Relaxed point defects in Rb2GaSb2 (Pnma)

Each is one defect in a periodic cell, named by the atoms that it adds and removes. Nearby atoms may have rearranged, and its site needn't be the most stable one. Unless it was free, the lattice is the bulk crystal's, which may come from another functional.

Sb in place of one Rb atom (Ga16Rb31Sb33, charge -4), relaxed in r2SCAN+rVV10:
80
Lattice="0 10.7085 -9.2291 0 10.7085 9.2291 15.4173 0 0" pbc="T T T"
Rb 3.889 10.968 -8.304
Rb 7.942 11.055 -6.641
Ga 2.48 8.351 -6.482
Sb 0.814 10.725 -5.972
Sb 5.294 8.126 -5.923
Rb 12.197 11.219 -5.841
Sb 3.358 13.494 -5.838
Ga 14.42 8.576 -5.648
Sb 0.923 7.025 -4.763
Sb 9.942 8.211 -4.653
Sb 5.811 13.52 -4.402
Sb 14.361 13.712 -4.439
Ga 1.453 12.89 -4.109
Rb 3.736 5.645 -3.718
Rb 3.628 10.293 -3.711
Sb 12.623 8.212 -3.619
Rb 3.389 16.323 -3.567
Sb 10.097 13.439 -3.274
Rb 7.397 5.79 -2.672
Rb 7.448 10.431 -2.626
Ga 12.663 13.486 -2.53
Rb 7.453 16.423 -2.491
Rb 15.256 10.28 -2.288
Ga 4.842 2.63 -2.082
Ga 4.905 13.359 -1.991
Rb 15.123 16.469 -2.039
Rb 15.024 5.705 -1.846
Sb 2.318 13.179 -1.534
Sb 2.331 2.819 -1.321
Rb 11.114 5.873 -1.268
Ga 9.007 2.702 -1.099
Sb 4.714 8.05 -1.122
Rb 11.24 10.4 -1.085
Sb 4.733 18.637 -1.105
Ga 9.124 13.421 -0.884
Rb 11.284 16.441 -0.934
Sb 6.608 2.61 -0.179
Sb 13.088 2.911 -0.104
Sb 2.095 8.006 0.011
Sb 13.294 13.332 -0.002
Sb 6.679 13.39 -0.036
Sb 2.121 18.542 0.045
Sb 8.646 8.105 0.085
Sb 8.752 18.788 0.155
Rb 4.223 5.052 0.863
Rb 4.126 11.061 0.93
Ga 6.28 18.749 0.95
Sb 10.487 2.809 0.986
Ga 6.223 8.083 0.959
Rb 4.118 15.706 1.115
Sb 12.974 7.993 1.208
Sb 10.689 13.412 1.171
Sb 13.086 18.773 1.265
Rb 0.322 15.554 1.786
Rb 0.431 4.627 1.994
Ga 10.448 8.047 1.97
Rb 0.228 10.962 1.974
Ga 10.588 18.817 2.053
Ga 2.727 7.973 2.529
Rb 7.881 5.058 2.552
Rb 7.985 11.073 2.595
Rb 8.072 15.794 2.613
Sb 5.256 8.05 3.345
Rb 11.79 4.989 3.543
Sb 2.921 13.211 3.509
Ga 13.913 7.93 3.6
Rb 11.889 11.03 3.6
Rb 12.215 15.936 3.579
Sb 0.931 7.905 4.404
Sb 9.758 8.03 4.474
Sb 5.534 13.211 4.652
Sb 14.333 13.277 4.735
Ga 1.345 13.479 5.532
Sb 12.36 8.013 5.65
Rb 3.176 10.263 5.797
Sb 9.998 13.442 5.756
Rb 7.31 10.267 6.639
Ga 12.535 13.451 6.595
Rb 11.25 10.397 8.16
Rb 15.284 10.682 8.839

Sb in place of one Rb atom (Ga16Rb31Sb33, charge +1, atomic moments summing to 0.4 μB), relaxed in r2SCAN+rVV10:
80
Lattice="0 10.7085 -9.2291 0 10.7085 9.2291 15.4173 0 0" pbc="T T T"
Rb 3.964 11.11 -8.277
Ga 2.872 8.06 -6.684
Rb 8.044 11.079 -6.701
Rb 12.164 11.134 -5.981
Sb 5.38 8.125 -5.875
Ga 14.012 8.066 -5.761
Sb 2.905 13.405 -5.663
Sb 0.749 11.164 -5.517
Sb 9.921 8.104 -4.771
Sb 1.027 8.156 -4.797
Sb 5.497 13.241 -4.555
Sb 14.407 13.554 -4.508
Sb 12.534 8.11 -3.673
Rb 3.526 5.768 -3.64
Ga 1.375 13.28 -3.529
Sb 10.061 13.284 -3.476
Rb 3.438 16.378 -3.514
Rb 3.582 10.245 -3.392
Rb 7.376 16.438 -2.666
Rb 7.421 5.715 -2.604
Rb 7.437 10.263 -2.634
Ga 12.554 13.301 -2.636
Ga 4.886 2.722 -2.093
Rb 15.107 5.73 -2.039
Ga 4.875 13.335 -2.009
Rb 15.073 16.489 -1.995
Rb 15.119 10.278 -1.853
Sb 2.358 2.802 -1.334
Sb 2.366 13.305 -1.166
Rb 11.149 16.392 -1.155
Ga 9.06 2.702 -1.054
Rb 11.194 5.799 -1.138
Rb 11.202 10.274 -1.096
Ga 9.132 13.338 -1.074
Sb 4.729 18.728 -1.08
Sb 4.777 7.95 -1.011
Sb 6.641 2.61 -0.174
Sb 13.271 13.346 -0.156
Sb 6.713 13.359 -0.181
Sb 13.211 2.76 -0.126
Sb 2.157 7.994 0.111
Sb 8.714 8.049 0.137
Sb 2.152 18.648 0.071
Sb 8.72 18.723 0.068
Sb 10.603 2.751 0.988
Rb 4.209 4.946 1.031
Ga 6.31 7.995 1.04
Sb 10.68 13.357 0.984
Ga 6.306 18.802 0.956
Rb 4.259 11.017 1.11
Rb 4.287 15.7 1.067
Sb 13.057 18.637 1.1
Sb 13.06 8.033 1.233
Rb 0.275 4.916 1.871
Rb 0.294 15.64 1.946
Ga 10.545 18.724 1.937
Ga 10.524 8.045 2.017
Rb 0.313 11.035 2.108
Rb 7.982 4.971 2.524
Ga 2.798 7.968 2.631
Rb 8.032 11.067 2.6
Rb 8.034 15.706 2.564
Sb 5.336 7.96 3.422
Rb 11.858 5.006 3.505
Sb 2.948 13.416 3.484
Rb 11.899 15.703 3.515
Ga 14.01 7.996 3.628
Rb 11.919 11.069 3.581
Sb 1.003 8.004 4.523
Sb 9.852 8.024 4.526
Sb 5.562 13.406 4.625
Sb 14.369 13.421 4.702
Ga 1.382 13.441 5.523
Rb 3.464 10.375 5.633
Sb 12.464 8.025 5.673
Sb 10.029 13.42 5.789
Rb 7.37 10.343 6.596
Ga 12.564 13.446 6.597
Rb 15.173 10.488 7.701
Rb 11.184 10.38 8.112

Sb in place of one Rb atom (Ga16Rb31Sb33, charge -1, atomic moments summing to 0.4 μB), relaxed in r2SCAN+rVV10:
80
Lattice="0 10.7085 -9.2291 0 10.7085 9.2291 15.4173 0 0" pbc="T T T"
Rb 3.942 10.989 -8.254
Ga 2.861 7.894 -6.734
Rb 7.992 11.056 -6.703
Sb 5.398 7.981 -5.94
Rb 12.085 11.228 -5.87
Sb 3.034 13.412 -5.767
Ga 14.112 8.42 -5.699
Sb 0.524 10.696 -5.406
Sb 1.094 7.768 -4.81
Sb 9.926 8.175 -4.709
Sb 5.613 13.351 -4.581
Sb 14.395 13.642 -4.552
Ga 1.39 13.022 -3.762
Rb 3.6 10.255 -3.657
Rb 3.6 5.662 -3.628
Sb 12.552 8.184 -3.612
Rb 3.434 16.331 -3.603
Sb 10.1 13.386 -3.377
Rb 7.403 5.746 -2.627
Rb 7.453 10.368 -2.625
Ga 12.644 13.394 -2.634
Rb 7.444 16.381 -2.621
Ga 4.87 2.647 -2.081
Ga 4.912 13.315 -2.07
Rb 15.151 16.398 -2.095
Rb 15.09 5.743 -2.006
Rb 15.13 10.326 -1.888
Sb 2.349 2.761 -1.308
Sb 2.372 13.234 -1.349
Rb 11.165 5.854 -1.163
Ga 9.029 2.721 -1.065
Sb 4.741 8.014 -1.095
Rb 11.217 10.369 -1.052
Rb 11.265 16.423 -1.059
Sb 4.785 18.652 -1.149
Ga 9.164 13.415 -0.977
Sb 6.619 2.597 -0.162
Sb 6.716 13.332 -0.164
Sb 13.156 2.853 -0.111
Sb 13.32 13.378 -0.117
Sb 2.126 7.998 0.043
Sb 2.191 18.509 -0.016
Sb 8.696 8.087 0.105
Sb 8.771 18.743 0.08
Ga 6.332 18.708 0.897
Sb 10.549 2.797 0.991
Rb 4.206 4.989 0.976
Ga 6.271 8.048 0.965
Rb 4.189 11.042 1.013
Rb 4.214 15.586 0.976
Sb 10.729 13.416 1.071
Sb 13.028 8.046 1.234
Sb 13.052 18.738 1.184
Rb 0.326 4.877 1.923
Rb 0.243 15.707 1.942
Ga 10.491 8.07 2.005
Ga 10.552 18.785 1.994
Rb 0.269 11.047 2.095
Rb 7.941 5.025 2.536
Ga 2.761 7.984 2.56
Rb 8.016 11.083 2.582
Rb 8.045 15.696 2.556
Sb 5.298 8.017 3.347
Rb 11.829 5.029 3.527
Sb 2.917 13.357 3.504
Ga 13.98 7.997 3.626
Rb 11.925 11.086 3.617
Rb 11.976 15.849 3.56
Sb 0.992 7.978 4.466
Sb 9.825 8.055 4.516
Sb 5.536 13.319 4.639
Sb 14.354 13.473 4.713
Ga 1.358 13.402 5.553
Sb 12.439 8.053 5.675
Rb 3.365 10.312 5.686
Sb 10.014 13.459 5.782
Rb 7.354 10.317 6.606
Ga 12.551 13.485 6.601
Rb 11.208 10.427 8.12
Rb 15.24 10.571 8.474

Sb in place of one Rb atom (Ga16Rb31Sb33, charge -3, atomic moments summing to 0.4 μB), loosely relaxed in r2SCAN+rVV10:
80
Lattice="0 10.7085 -9.2291 0 10.7085 9.2291 15.4173 0 0" pbc="T T T"
Rb 3.939 10.984 -8.298
Rb 7.96 11.065 -6.661
Ga 2.613 8.264 -6.595
Sb 5.304 8.087 -5.941
Rb 12.171 11.22 -5.861
Sb 3.209 13.467 -5.829
Ga 14.264 8.477 -5.694
Sb 0.865 10.514 -5.736
Sb 0.962 7.215 -4.794
Sb 9.919 8.207 -4.681
Sb 5.724 13.469 -4.48
Sb 14.383 13.667 -4.469
Ga 1.444 12.947 -3.967
Rb 3.707 5.639 -3.681
Rb 3.67 10.292 -3.684
Sb 12.582 8.226 -3.625
Rb 3.384 16.323 -3.58
Sb 10.103 13.415 -3.293
Rb 7.394 5.778 -2.651
Rb 7.465 10.429 -2.617
Ga 12.667 13.447 -2.559
Rb 7.436 16.4 -2.548
Rb 15.207 10.299 -2.18
Ga 4.85 2.634 -2.079
Rb 15.107 16.473 -2.059
Ga 4.913 13.368 -2.024
Rb 15.032 5.72 -1.9
Sb 2.343 13.208 -1.458
Sb 2.332 2.795 -1.318
Rb 11.127 5.879 -1.238
Ga 9.013 2.715 -1.086
Sb 4.727 8.029 -1.115
Rb 11.239 10.385 -1.056
Sb 4.758 18.647 -1.134
Rb 11.262 16.426 -0.979
Ga 9.138 13.42 -0.9
Sb 6.611 2.613 -0.168
Sb 13.114 2.896 -0.123
Sb 6.686 13.378 -0.075
Sb 2.108 7.998 0.018
Sb 13.304 13.342 -0.029
Sb 2.154 18.507 0.008
Sb 8.659 8.101 0.085
Sb 8.747 18.775 0.114
Rb 4.212 5.028 0.913
Ga 6.291 18.739 0.926
Sb 10.514 2.809 0.986
Ga 6.237 8.066 0.962
Rb 4.144 11.06 0.957
Rb 4.143 15.682 1.071
Sb 12.987 8.004 1.217
Sb 10.702 13.407 1.152
Sb 13.036 18.75 1.212
Rb 0.31 15.595 1.811
Rb 0.373 4.765 1.988
Ga 10.457 8.05 1.976
Rb 0.236 10.987 2.016
Ga 10.545 18.82 2.024
Rb 7.9 5.044 2.549
Ga 2.731 7.971 2.538
Rb 7.991 11.078 2.585
Rb 8.062 15.761 2.592
Sb 5.261 8.038 3.346
Sb 2.912 13.266 3.5
Rb 11.806 4.988 3.552
Ga 13.922 7.95 3.613
Rb 11.908 11.046 3.618
Rb 12.109 15.93 3.562
Sb 0.94 7.929 4.421
Sb 9.773 8.026 4.48
Sb 5.525 13.25 4.647
Sb 14.336 13.398 4.701
Ga 1.342 13.457 5.536
Sb 12.369 8.016 5.662
Rb 3.21 10.279 5.773
Sb 10 13.458 5.763
Rb 7.315 10.286 6.617
Ga 12.542 13.472 6.577
Rb 11.249 10.416 8.133
Rb 15.317 10.701 9.038

Sb in place of one Ga atom (Ga15Rb32Sb33, charge +2), relaxed in r2SCAN+rVV10:
80
Lattice="0 10.7085 -9.2291 0 10.7085 9.2291 15.4173 0 0" pbc="T T T"
Rb 4.175 11.054 -8.248
Rb 0.252 11.014 -7.292
Ga 2.795 8.012 -6.678
Rb 8.037 11.023 -6.721
Sb 5.333 8.053 -5.887
Rb 11.919 11.049 -5.676
Sb 2.936 13.356 -5.663
Ga 13.979 8.017 -5.607
Sb 0.999 8.009 -4.786
Sb 9.85 8.035 -4.706
Sb 5.544 13.418 -4.697
Sb 14.402 13.377 -4.522
Rb 3.517 5.731 -3.581
Sb 12.446 8.028 -3.554
Rb 3.447 10.24 -3.617
Ga 1.364 13.404 -3.614
Rb 3.487 16.413 -3.499
Sb 10.068 13.365 -3.405
Rb 7.488 10.23 -2.654
Rb 7.417 5.707 -2.554
Ga 12.603 13.358 -2.624
Rb 7.426 16.483 -2.621
Rb 15.12 5.716 -2.054
Ga 4.892 2.676 -2.027
Rb 15.079 10.257 -2.041
Sb 4.971 13.074 -1.976
Rb 15.045 16.52 -1.998
Sb 2.356 2.68 -1.252
Sb 2.256 13.354 -1.197
Sb 4.761 8.098 -1.053
Sb 4.749 18.731 -1.09
Rb 11.22 5.728 -1.035
Rb 11.247 10.304 -1.026
Ga 9.238 13.358 -0.993
Rb 11.203 16.433 -1.035
Ga 9.106 2.686 -0.946
Sb 6.667 2.704 -0.103
Sb 13.273 2.675 -0.07
Sb 13.315 13.384 -0.137
Sb 6.869 13.529 0.006
Sb 2.137 18.695 0.036
Sb 2.161 8.106 0.064
Sb 8.732 8.054 0.129
Sb 8.723 18.723 0.115
Rb 4.151 5.007 0.991
Ga 6.32 8.021 1.004
Ga 6.295 18.735 0.956
Sb 10.679 2.677 1.082
Sb 10.743 13.361 1.082
Rb 4.221 15.71 1.064
Rb 4.329 11.062 1.179
Sb 13.045 18.718 1.23
Sb 13.065 8.036 1.254
Rb 0.257 5.014 1.948
Ga 10.535 8.037 2.03
Ga 10.519 18.729 2.015
Rb 0.286 11.043 2.062
Rb 0.264 15.715 2.069
Rb 8.065 5.038 2.526
Ga 2.816 8.019 2.588
Rb 8.078 11.037 2.693
Rb 8.034 15.802 2.738
Sb 5.349 7.952 3.385
Sb 2.954 13.402 3.543
Rb 11.92 5 3.568
Ga 14.002 8.01 3.648
Rb 11.917 11.059 3.631
Rb 11.901 15.693 3.608
Sb 1.028 7.969 4.473
Sb 9.851 8.02 4.532
Sb 5.567 13.382 4.689
Sb 14.388 13.378 4.75
Rb 3.503 10.332 5.642
Ga 1.403 13.393 5.589
Sb 12.447 8.013 5.688
Sb 10.053 13.386 5.889
Ga 12.597 13.384 6.648
Rb 7.41 10.36 6.665
Rb 15.123 10.342 7.169
Rb 11.214 10.337 8.186

Sb in place of one Ga atom (Ga15Rb32Sb33, charge -2), loosely relaxed in r2SCAN+rVV10:
80
Lattice="0 10.7085 -9.2291 0 10.7085 9.2291 15.4173 0 0" pbc="T T T"
Rb 4.226 11.121 -8.087
Rb 0.292 11.059 -7.168
Ga 2.81 7.988 -6.687
Rb 8.044 10.989 -6.697
Sb 5.345 7.927 -5.942
Rb 11.874 11.076 -5.555
Sb 2.845 13.378 -5.57
Ga 13.995 8.028 -5.541
Sb 5.69 13.374 -4.929
Sb 1.033 7.991 -4.756
Sb 9.817 8.013 -4.704
Sb 14.424 13.377 -4.543
Rb 3.586 10.326 -3.68
Rb 3.59 16.435 -3.682
Rb 3.538 5.689 -3.646
Sb 12.408 8.02 -3.512
Ga 1.363 13.378 -3.41
Sb 10.184 13.372 -3.216
Rb 7.442 5.709 -2.61
Rb 7.375 10.54 -2.562
Rb 7.381 16.211 -2.562
Ga 12.763 13.37 -2.537
Sb 4.807 13.377 -2.185
Rb 15.095 16.519 -2.051
Ga 4.947 2.671 -2.022
Rb 15.146 5.677 -2.039
Rb 15.093 10.235 -2.048
Sb 2.407 2.674 -1.277
Sb 4.731 7.952 -1.128
Sb 4.728 18.807 -1.127
Rb 11.242 5.704 -0.991
Ga 9.168 2.667 -0.929
Rb 11.295 10.429 -0.912
Rb 11.299 16.324 -0.916
Sb 1.296 13.377 -0.848
Ga 9.229 13.369 -0.789
Sb 6.724 2.672 -0.111
Sb 13.32 2.668 -0.054
Sb 6.781 13.373 -0.112
Sb 13.654 13.38 -0.079
Sb 2.134 7.939 0.046
Sb 2.131 18.818 0.044
Sb 8.748 8.041 0.088
Sb 8.747 18.709 0.083
Rb 4.028 11.164 0.668
Rb 4.033 15.593 0.667
Ga 6.294 8.077 0.9
Ga 6.294 18.68 0.899
Sb 10.721 2.668 1.122
Rb 4.231 4.934 1.144
Sb 13.061 7.988 1.293
Sb 10.693 13.372 1.26
Sb 13.06 18.767 1.289
Ga 10.506 8.037 2.026
Rb 0.302 11.026 2.041
Rb 0.303 15.73 2.04
Ga 10.505 18.723 2.02
Rb 0.294 4.989 2.055
Rb 8.046 5.058 2.536
Ga 2.806 8.073 2.546
Rb 7.975 11.118 2.536
Rb 7.974 15.638 2.53
Sb 5.342 8.127 3.287
Sb 3.052 13.382 3.502
Rb 11.928 11.073 3.607
Rb 11.93 15.681 3.607
Rb 11.875 4.97 3.676
Ga 13.998 8.016 3.69
Sb 9.816 8.036 4.531
Sb 1.034 8.059 4.479
Sb 5.63 13.378 4.713
Sb 14.44 13.368 4.744
Ga 1.477 13.381 5.543
Rb 3.532 10.361 5.584
Sb 12.409 8.022 5.716
Sb 10.114 13.377 5.909
Rb 7.44 10.337 6.62
Ga 12.66 13.372 6.662
Rb 15.147 10.368 7.192
Rb 11.239 10.34 8.238

Sb in place of one Ga atom (Ga15Rb32Sb33, charge -1, atomic moments summing to 0.5 μB), loosely relaxed in r2SCAN+rVV10:
80
Lattice="0 10.7085 -9.2291 0 10.7085 9.2291 15.4173 0 0" pbc="T T T"
Rb 4.219 11.105 -8.092
Rb 0.301 11.047 -7.193
Ga 2.81 8.012 -6.651
Rb 8.035 10.989 -6.671
Sb 5.34 7.981 -5.883
Rb 11.882 11.042 -5.598
Sb 2.877 13.402 -5.609
Ga 14.01 8.016 -5.547
Sb 5.652 13.283 -4.784
Sb 1.035 8.009 -4.73
Sb 9.823 8 -4.691
Sb 14.373 13.398 -4.606
Rb 3.572 16.495 -3.703
Rb 3.529 5.693 -3.628
Ga 1.31 13.353 -3.551
Sb 12.421 7.999 -3.523
Rb 3.507 10.405 -3.535
Sb 10.123 13.393 -3.303
Rb 7.428 5.702 -2.6
Rb 7.353 10.474 -2.568
Ga 12.687 13.377 -2.625
Rb 7.389 16.29 -2.506
Rb 15.141 16.475 -2.082
Ga 4.935 2.663 -2.018
Rb 15.139 5.674 -2.046
Rb 15.055 10.221 -2.04
Sb 4.825 13.644 -2.03
Sb 2.393 2.664 -1.272
Sb 4.736 7.976 -1.128
Sb 4.737 18.79 -1.083
Rb 11.229 5.694 -0.993
Rb 11.24 10.374 -1.007
Sb 1.669 13.275 -1.014
Rb 11.295 16.389 -0.991
Ga 9.146 2.661 -0.935
Ga 9.238 13.4 -0.873
Sb 6.711 2.666 -0.1
Sb 13.311 2.661 -0.065
Sb 13.473 13.357 -0.144
Sb 2.135 7.976 0.036
Sb 6.836 13.28 -0.02
Sb 8.741 8.026 0.1
Sb 8.741 18.698 0.119
Sb 2.134 18.781 0.073
Rb 4.115 11.118 0.807
Rb 4.133 15.649 0.849
Ga 6.294 8.061 0.908
Ga 6.295 18.707 0.956
Sb 10.708 2.66 1.103
Rb 4.218 4.959 1.082
Sb 10.81 13.385 1.138
Sb 13.047 8.026 1.266
Sb 13.066 18.728 1.288
Rb 0.292 5.022 2.012
Ga 10.502 8.041 2.027
Rb 0.298 11.056 1.99
Rb 0.302 15.689 1.99
Ga 10.517 18.704 2.034
Ga 2.803 8.072 2.539
Rb 8.005 5.021 2.594
Rb 8.038 11.062 2.602
Rb 8.035 15.651 2.566
Sb 5.342 8.118 3.293
Sb 3.022 13.367 3.505
Rb 11.867 5.007 3.616
Rb 11.924 11.061 3.617
Rb 11.923 15.683 3.636
Ga 13.997 8.041 3.658
Sb 9.824 8.039 4.537
Sb 1.024 8.078 4.461
Sb 5.609 13.373 4.708
Sb 14.431 13.366 4.739
Rb 3.53 10.348 5.616
Ga 1.46 13.369 5.551
Sb 12.43 8.036 5.697
Sb 10.094 13.361 5.901
Rb 7.427 10.326 6.656
Ga 12.643 13.367 6.655
Rb 15.144 10.356 7.196
Rb 11.235 10.325 8.242

One Rb vacancy (Ga32Rb63Sb64, charge -1), relaxed in r2SCAN+rVV10:
159
Lattice="15.4173 -10.7085 0 -15.4173 -10.7085 0 0 -10.7085 -18.4582" pbc="T T T"
Sb 2.126 -24.098 -18.386
Sb 2.13 -13.508 -18.407
Sb -6.698 -24.08 -18.331
Sb 8.729 -24.096 -18.336
Ga -9.137 -24.061 -17.5
Ga 6.297 -24.086 -17.503
Rb 4.21 -27.142 -17.436
Rb -11.52 -21.06 -17.44
Rb 4.202 -21.055 -17.426
Sb -4.757 -18.74 -17.376
Sb 10.648 -18.704 -17.396
Rb 4.212 -16.438 -17.423
Sb -2.367 -24.094 -17.199
Sb -2.365 -13.489 -17.239
Rb 0.329 -27.258 -16.456
Rb 0.303 -16.464 -16.453
Ga -4.908 -24.079 -16.43
Rb 0.301 -21.064 -16.434
Ga -4.88 -13.411 -16.438
Ga 2.803 -24.106 -15.881
Rb -7.485 -21.064 -15.871
Rb 8.078 -21.051 -15.85
Rb -7.413 -16.421 -15.876
Rb 7.992 -16.398 -15.88
Ga 2.78 -13.432 -15.898
Sb 5.345 -24.095 -15.112
Rb 12.226 -21.034 -15.081
Sb 5.326 -13.379 -15.119
Rb -3.503 -27.126 -14.87
Rb -3.517 -21.051 -14.874
Sb 2.989 -18.758 -14.921
Sb -12.381 -18.69 -14.884
Rb -3.5 -16.427 -14.86
Ga -1.374 -13.403 -14.863
Ga -1.416 -24.1 -14.81
Sb 1.018 -24.095 -13.979
Sb 1.03 -13.499 -13.979
Sb -5.579 -24.086 -13.922
Sb -5.547 -13.328 -13.936
Sb 5.592 -18.75 -13.767
Sb -1.008 -18.755 -13.716
Sb -9.792 -18.69 -13.71
Sb 14.44 -18.654 -13.676
Ga -13.958 -18.683 -12.866
Ga 1.428 -18.74 -12.882
Rb 3.471 -11.057 -12.89
Rb 3.52 -26.387 -12.798
Sb -2.975 -24.083 -12.768
Rb 3.516 -21.792 -12.817
Rb 3.552 -15.736 -12.818
Sb -2.933 -13.346 -12.809
Sb 10.128 -18.768 -12.594
Sb -5.334 -18.733 -12.574
Rb -8.016 -21.76 -11.821
Rb 7.437 -21.773 -11.829
Ga -2.793 -18.745 -11.811
Ga 12.659 -18.714 -11.79
Rb -7.99 -15.693 -11.821
Rb 7.428 -15.709 -11.824
Rb -0.289 -21.776 -11.251
Ga 4.915 -18.749 -11.263
Rb -0.29 -15.705 -11.256
Rb -0.262 -11.04 -11.347
Rb -0.286 -26.393 -11.239
Ga -10.495 -18.725 -11.222
Sb 2.376 -18.741 -10.492
Sb 2.384 -8.02 -10.465
Sb 4.739 -24.09 -10.295
Rb -4.199 -21.78 -10.252
Rb -4.187 -15.684 -10.281
Rb 11.233 -15.704 -10.255
Sb 4.723 -13.369 -10.327
Rb -4.175 -11.074 -10.282
Ga -6.28 -18.733 -10.182
Ga 9.153 -18.744 -10.213
Sb 6.715 -18.738 -9.371
Sb -8.701 -18.738 -9.319
Sb -2.107 -18.736 -9.31
Sb -2.119 -8.026 -9.27
Sb 2.126 -13.379 -9.15
Sb 2.134 -24.088 -9.137
Sb -6.692 -13.381 -9.099
Sb 8.726 -13.39 -9.099
Ga -9.125 -13.385 -8.251
Ga 6.283 -13.38 -8.282
Rb 4.212 -21.045 -8.202
Sb -4.708 -18.732 -8.15
Rb -11.207 -16.426 -8.188
Rb 4.215 -16.421 -8.222
Rb 4.201 -10.327 -8.196
Sb -4.737 -8.029 -8.144
Sb -2.365 -24.091 -7.962
Sb -2.364 -13.388 -7.97
Rb 0.292 -21.054 -7.179
Rb 0.295 -16.426 -7.203
Ga -4.901 -13.384 -7.2
Ga 10.515 -13.382 -7.19
Rb 0.289 -10.344 -7.229
Rb 0.291 -5.713 -7.2
Rb -7.399 -16.426 -6.627
Rb 8.011 -16.423 -6.64
Ga -12.619 -13.379 -6.626
Ga 2.803 -13.378 -6.647
Rb -7.407 -10.346 -6.636
Rb 8.018 -10.342 -6.626
Sb -10.075 -13.384 -5.858
Sb 5.345 -13.381 -5.884
Sb 2.978 -18.733 -5.713
Sb 2.965 -8.032 -5.687
Rb -3.505 -21.049 -5.622
Rb -3.512 -16.418 -5.641
Ga -1.42 -13.386 -5.579
Ga 14.002 -13.374 -5.571
Rb -3.516 -10.337 -5.649
Rb -3.516 -5.725 -5.637
Sb -14.407 -13.354 -4.716
Sb -5.579 -13.383 -4.695
Sb 1.014 -13.377 -4.741
Sb 9.833 -13.384 -4.684
Sb 5.584 -18.74 -4.561
Sb -1.032 -18.737 -4.488
Sb -1.031 -8.034 -4.477
Sb 5.569 -8.023 -4.535
Ga 1.407 -18.714 -3.678
Rb 3.513 -15.687 -3.611
Rb -11.934 -11.057 -3.57
Rb 3.507 -11.075 -3.591
Ga 1.406 -8.036 -3.645
Rb 3.482 -4.991 -3.574
Sb -2.977 -13.377 -3.537
Sb 12.443 -13.365 -3.533
Sb -5.366 -18.732 -3.375
Sb -5.369 -8.043 -3.346
Ga -2.827 -18.706 -2.583
Rb -8.017 -15.697 -2.588
Rb 7.403 -15.709 -2.58
Rb -8.037 -11.078 -2.584
Rb 7.413 -11.069 -2.585
Ga -2.827 -8.042 -2.578
Ga 4.898 -18.719 -2.058
Rb -0.305 -15.697 -2.017
Rb -0.304 -11.07 -2.019
Ga 4.89 -8.033 -2.03
Rb -0.321 -4.985 -2.012
Rb -0.25 -21.71 -1.615
Sb 2.369 -18.646 -1.301
Sb 2.353 -8.042 -1.255
Sb -10.681 -13.407 -1.086
Sb 4.732 -13.391 -1.086
Rb -4.223 -15.678 -1.037
Rb -4.212 -11.071 -1.025
Rb 11.225 -11.061 -1.015
Ga -6.33 -8.054 -0.951
Ga 9.106 -8.022 -0.985
Rb -4.221 -5.001 -1.045
Sb -2.168 -18.688 -0.084
Sb -8.771 -8.093 -0.123
Sb -2.154 -8.043 -0.075
Sb 6.68 -8.044 -0.132
